Relaxed structures: F-43m InAs(111)A on R-3c Al2O3(0001)

4 cells of InAs(111)A on 3 of Al2O3(0001), with [1-10] along [10-10]; the film is strained by −4.5% and −4.5% in the plane and +3.0% along its normal. The learned potential PET-MAD placed the film on the substrate, for up to three pairs of terminations. DFT then relaxed up to 6 Å on each side of the interface, with the rest of the substrate held and the rest of the film rigid, and the same atoms of each slab alone.

The interface (48 Al, 28 As, 28 In and 72 O atoms), relaxed in r2SCAN+rVV10:
176
Lattice="0 8.2256 0 -7.1236 -4.1128 0 0 0 57.6" pbc="T T F"
Al -2.374 -1.37 7.286
Al -4.748 2.742 7.286
Al 0.001 2.742 7.286
O -6.32 -2.845 7.479
O -4.053 -1.332 7.479
O -6.249 0.062 7.479
O -1.5 0.062 7.479
O -3.945 1.268 7.479
O -6.427 2.781 7.479
O -1.678 2.781 7.479
O -3.874 4.175 7.479
O -1.571 5.381 7.479
Al -2.374 1.37 8.362
Al -4.749 5.483 8.362
Al 0 5.483 8.362
Al -4.749 0 8.625
Al 0 0 8.625
Al -2.374 4.112 8.625
O -5.489 -1.463 9.625
O -3.112 0.089 9.626
O -5.646 1.371 9.627
O -0.896 1.371 9.627
O -3.115 2.649 9.625
O -5.486 4.202 9.626
O -0.737 4.202 9.626
O -3.271 5.484 9.627
O -0.74 6.762 9.625
Al -4.749 2.741 10.501
Al 0 2.741 10.501
Al -2.374 6.854 10.501
Al -4.749 -2.742 10.957
Al -2.375 1.371 10.957
Al 0 5.484 10.957
O -6.396 -2.631 11.803
O -3.829 -1.371 11.803
O -6.396 -0.111 11.803
O -1.647 -0.111 11.803
O -4.022 1.482 11.803
O -6.203 2.742 11.803
O -1.454 2.742 11.803
O -4.022 4.001 11.803
O -1.647 5.595 11.803
Al -4.749 0 12.641
Al 0 0 12.641
Al -2.374 4.113 12.641
Al -2.374 -1.371 13.124
Al -4.749 2.742 13.124
Al 0 2.742 13.124
O -5.476 -1.259 13.962
O -3.295 0 13.962
O -5.476 1.26 13.962
O -0.727 1.259 13.962
O -3.102 2.853 13.962
O -5.669 4.113 13.962
O -0.92 4.113 13.962
O -3.102 5.372 13.962
O -0.727 6.966 13.962
Al -4.749 -2.742 14.8
Al -2.374 1.371 14.8
Al 0 5.484 14.8
Al -4.749 0 15.282
Al 0 0 15.282
Al -2.374 4.113 15.282
O -6.203 -2.742 16.12
O -4.022 -1.482 16.12
O -6.396 0.111 16.12
O -1.647 0.111 16.12
O -3.829 1.371 16.12
O -6.396 2.63 16.12
O -1.647 2.631 16.12
O -4.022 4.224 16.12
O -1.454 5.484 16.12
Al -2.374 -1.371 16.959
Al -4.749 2.742 16.959
Al 0 2.742 16.959
Al -4.749 -2.742 17.441
Al -2.374 1.371 17.441
Al 0 5.484 17.441
O -5.669 -1.371 18.279
O -3.102 -0.111 18.279
O -5.476 1.482 18.279
O -0.727 1.482 18.279
O -3.295 2.742 18.279
O -5.476 4.001 18.279
O -0.727 4.001 18.279
O -3.102 5.595 18.279
O -0.92 6.855 18.279
Al -4.744 -0.006 19.13
Al -0.008 -0.001 19.13
Al -2.371 4.12 19.13
Al -2.374 -1.371 19.602
Al -4.749 2.742 19.564
Al 0 2.742 19.565
O -4.027 -1.271 20.435
O -1.461 0.01 20.436
O -1.635 5.373 20.436
O -6.389 -2.814 20.48
O -6.243 -0.013 20.48
O -4.021 1.293 20.468
O -6.369 2.835 20.467
O -1.617 2.825 20.479
O -3.859 4.097 20.467
Al -4.734 -2.729 21.47
Al -2.37 1.351 21.471
Al -0.019 5.49 21.471
Al -4.736 -0.01 21.734
Al -0.015 -0.008 21.734
Al -2.374 4.128 21.733
O -5.437 -1.409 22.622
O -3.165 0.084 22.573
O -5.625 1.3 22.606
O -0.877 1.298 22.622
Al -4.75 2.742 22.607
O -3.063 2.703 22.606
Al -0.001 2.742 22.583
O -5.559 4.221 22.606
O -0.812 4.222 22.623
O -3.24 5.442 22.572
O -0.72 6.811 22.574
Al -2.376 -1.372 23.005
As -2.386 6.84 25.485
In -4.589 -1.356 27.028
In -1.295 0.507 27.044
In -1.257 4.95 27.029
As -0.016 2.72 27.777
In -4.712 2.809 28.062
As -3.538 0.62 28.404
As -3.476 4.952 28.444
As -0.071 6.848 28.403
In -0.004 2.743 30.736
In -3.568 0.685 30.989
In -3.567 4.796 31.013
In -0.004 6.853 30.988
As -5.942 -3.429 31.939
As -2.38 -1.372 31.939
As -5.942 0.684 31.939
As -2.38 2.74 31.939
In -5.942 -3.429 34.563
In -2.381 -1.372 34.563
In -5.942 0.684 34.563
In -2.381 2.74 34.563
As -4.754 -1.372 35.56
As -1.192 0.684 35.56
As -4.754 2.74 35.56
As -1.192 4.797 35.56
In -4.755 -1.372 38.184
In -1.193 0.684 38.184
In -4.755 2.74 38.184
In -1.193 4.797 38.184
As -3.567 0.684 39.182
As -0.005 2.74 39.182
As -3.567 4.797 39.182
As -0.005 6.853 39.182
In -3.568 0.684 41.806
In -0.006 2.74 41.806
In -3.568 4.797 41.806
In -0.006 6.853 41.806
As -5.942 -3.429 42.803
As -2.38 -1.372 42.803
As -5.942 0.684 42.803
As -2.38 2.74 42.803
In -5.964 -3.431 45.423
In -2.386 -1.371 45.424
In -5.953 0.679 45.426
In -2.387 2.721 45.424
As -4.755 -1.393 46.438
As -1.202 0.674 46.401
As -4.757 2.753 46.435
As -1.222 4.786 46.433
In -4.957 -1.048 49.042
In -1.207 0.682 49.015
In -4.97 2.399 49.036
In -0.81 4.786 49.032
As -3.498 0.682 50.287
As -0.058 2.662 50.291
As -0.07 6.916 50.287

The strained slab of F-43m InAs(111)A alone (28 As and 28 In atoms), relaxed in r2SCAN+rVV10:
56
Lattice="0 8.2256 0 -7.1236 -4.1128 0 0 0 38.4" pbc="T T F"
As -0.006 6.84 6.681
In -1.003 0.351 8.554
In -5.125 2.731 8.551
In -1.008 5.116 8.56
In -4.755 -1.37 9.277
As -3.476 0.83 9.486
As -0.174 2.729 9.49
As -3.492 4.648 9.489
As -0.001 6.844 10.196
In -3.554 0.713 12.235
In -0.033 2.744 12.234
In -3.555 4.777 12.233
In -0.007 6.857 12.649
As -5.943 -3.426 13.336
As -2.382 -1.369 13.336
As -5.943 0.687 13.336
As -2.382 2.743 13.336
In -5.944 -3.426 15.961
In -2.382 -1.369 15.961
In -5.944 0.687 15.961
In -2.382 2.743 15.961
As -4.756 -1.369 16.958
As -1.194 0.687 16.958
As -4.756 2.743 16.958
As -1.194 4.8 16.958
In -4.757 -1.369 19.582
In -1.195 0.687 19.582
In -4.757 2.743 19.582
In -1.195 4.8 19.582
As -3.569 0.687 20.579
As -0.007 2.743 20.579
As -3.569 4.8 20.579
As -0.007 6.856 20.579
In -3.57 0.687 23.204
In -0.008 2.743 23.204
In -3.57 4.8 23.204
In -0.008 6.856 23.204
As -5.943 -3.426 24.201
As -2.382 -1.369 24.201
As -5.943 0.687 24.201
As -2.382 2.743 24.201
In -5.966 -3.428 26.821
In -2.388 -1.368 26.822
In -5.955 0.682 26.824
In -2.389 2.723 26.822
As -4.757 -1.39 27.836
As -1.204 0.677 27.799
As -4.759 2.756 27.833
As -1.224 4.789 27.831
In -4.959 -1.045 30.44
In -1.209 0.685 30.413
In -4.972 2.402 30.434
In -0.811 4.789 30.43
As -3.5 0.685 31.685
As -0.059 2.664 31.688
As -0.071 6.919 31.685
